Relaxed structures: Fm-3m KI(100) on P42/ncm AuI(001)

4 cells of KI(100) on 5 of AuI(001), with [01-1] along [120]; the film is strained by −3.5% and −3.5% in the plane and +0.5% along its normal. The learned potential PET-MAD placed the film on the substrate, for up to three pairs of terminations. DFT then relaxed up to 6 Å on each side of the interface, with the rest of the substrate held and the rest of the film rigid, and the same atoms of each slab alone.

The interface (30 Au, 54 I and 24 K atoms), relaxed in r2SCAN+rVV10:
108
Lattice="4.2777 8.5554 0 -8.5554 4.2777 0 0 0 53.76" pbc="T T F"
I -4.277 2.143 7.135
I 0 2.143 7.135
I -4.277 6.42 7.135
I 0 6.42 7.135
I -4.277 10.698 7.135
Au -5.343 3.21 9.301
Au -1.066 3.21 9.301
Au -7.489 5.349 9.299
Au -3.212 5.349 9.299
Au 1.066 5.349 9.299
Au -5.343 7.488 9.301
Au -1.066 7.488 9.301
Au 3.212 7.488 9.301
Au -3.212 9.627 9.299
Au 1.066 9.627 9.299
I -6.417 4.278 11.46
I -2.139 4.278 11.46
I 2.139 4.278 11.46
I -2.139 8.555 11.46
I 2.139 8.555 11.46
I -4.278 2.139 14.168
I 0 2.139 14.168
I -4.278 6.417 14.168
I 0 6.417 14.168
I -4.278 10.694 14.168
Au -1.069 1.069 16.314
Au -3.208 3.208 16.314
Au 1.069 3.208 16.314
Au -5.347 5.347 16.314
Au -1.069 5.347 16.314
Au -3.208 7.486 16.314
Au 1.069 7.486 16.314
Au -5.347 9.625 16.314
Au -1.069 9.625 16.314
Au -3.208 11.764 16.314
I -6.417 4.278 18.46
I -2.139 4.278 18.46
I 2.139 4.278 18.46
I -2.139 8.555 18.46
I 2.139 8.555 18.46
I -0.007 2.128 21.171
I -4.286 2.151 21.181
I -4.277 6.414 21.189
I 0.006 6.379 21.175
I -4.279 10.683 21.162
Au -5.371 3.228 23.318
Au -1.065 3.182 23.33
Au -7.495 5.323 23.317
Au -3.217 5.343 23.338
Au 1.068 5.307 23.327
Au -5.354 7.487 23.335
Au -1.07 7.488 23.295
Au 3.165 7.465 23.29
Au -3.173 9.616 23.291
Au 1.069 9.593 23.296
I -2.155 4.241 25.476
I -6.458 4.268 25.487
I -2.161 8.509 25.457
I -6.387 8.564 25.498
I 2.148 8.556 25.46
K -4.341 10.892 28.876
I -1.128 1.28 29.021
I 0.994 5.55 28.998
K -6.488 6.597 28.972
K -0.069 8.741 28.951
I -5.393 3.379 29.061
K -2.203 4.48 29.146
I -3.3 7.671 29.055
K -1.138 1.248 32.528
K -5.421 3.388 32.546
K 1.011 5.534 32.518
I -6.487 6.6 32.51
K -3.281 7.681 32.544
I -0.069 8.737 32.501
I -4.346 10.882 32.473
I -2.205 4.465 32.584
I -1.137 1.253 36.049
I -5.415 3.392 36.049
K -2.207 4.461 36.049
I 1.002 5.531 36.049
K -6.484 6.6 36.049
I -3.276 7.67 36.049
K -0.068 8.739 36.049
K -4.346 10.878 36.049
K -1.137 1.253 39.573
K -5.415 3.392 39.573
I -2.207 4.461 39.573
K 1.002 5.531 39.573
I -6.484 6.6 39.573
K -3.276 7.67 39.573
I -0.068 8.739 39.573
I -4.346 10.878 39.573
I -1.129 1.262 43.074
I -5.407 3.401 43.074
K -2.2 4.467 43.103
I 1.009 5.54 43.074
K -6.477 6.606 43.103
I -3.268 7.679 43.074
K -0.061 8.745 43.103
K -4.338 10.884 43.103
K -1.135 1.258 46.571
K -5.413 3.397 46.571
I -2.206 4.47 46.631
K 1.003 5.536 46.571
I -6.484 6.608 46.631
K -3.274 7.674 46.571
I -0.067 8.747 46.631
I -4.345 10.886 46.631

The strained slab of Fm-3m KI(100) alone (24 I and 24 K atoms), relaxed in r2SCAN+rVV10:
48
Lattice="4.2777 8.5554 0 -8.5554 4.2777 0 0 0 30.72" pbc="T T F"
I -1.135 1.257 6.541
I -5.412 3.396 6.541
I 1.004 5.535 6.541
I -3.273 7.674 6.541
K -2.202 4.462 6.609
K -6.48 6.601 6.609
K -0.064 8.739 6.609
K -4.341 10.878 6.609
K -1.132 1.25 10.069
K -5.41 3.389 10.069
I -2.203 4.461 10.101
K 1.006 5.527 10.069
I -6.481 6.6 10.101
K -3.271 7.666 10.069
I -0.064 8.739 10.101
I -4.342 10.877 10.101
I -1.135 1.247 13.598
I -5.413 3.385 13.598
K -2.204 4.455 13.598
I 1.004 5.524 13.598
K -6.482 6.594 13.598
I -3.274 7.663 13.598
K -0.065 8.733 13.598
K -4.343 10.871 13.598
K -1.135 1.247 17.122
K -5.413 3.385 17.122
I -2.204 4.455 17.122
K 1.004 5.524 17.122
I -6.482 6.594 17.122
K -3.274 7.663 17.122
I -0.065 8.733 17.122
I -4.343 10.871 17.122
I -1.127 1.256 20.622
I -5.405 3.395 20.622
I 1.012 5.534 20.622
I -3.266 7.672 20.622
K -2.197 4.461 20.651
K -6.475 6.6 20.651
K -0.058 8.739 20.651
K -4.336 10.877 20.651
K -1.133 1.252 24.12
K -5.411 3.39 24.12
K 1.006 5.529 24.12
K -3.272 7.668 24.12
I -2.204 4.463 24.179
I -6.481 6.602 24.179
I -0.065 8.741 24.179
I -4.343 10.88 24.179
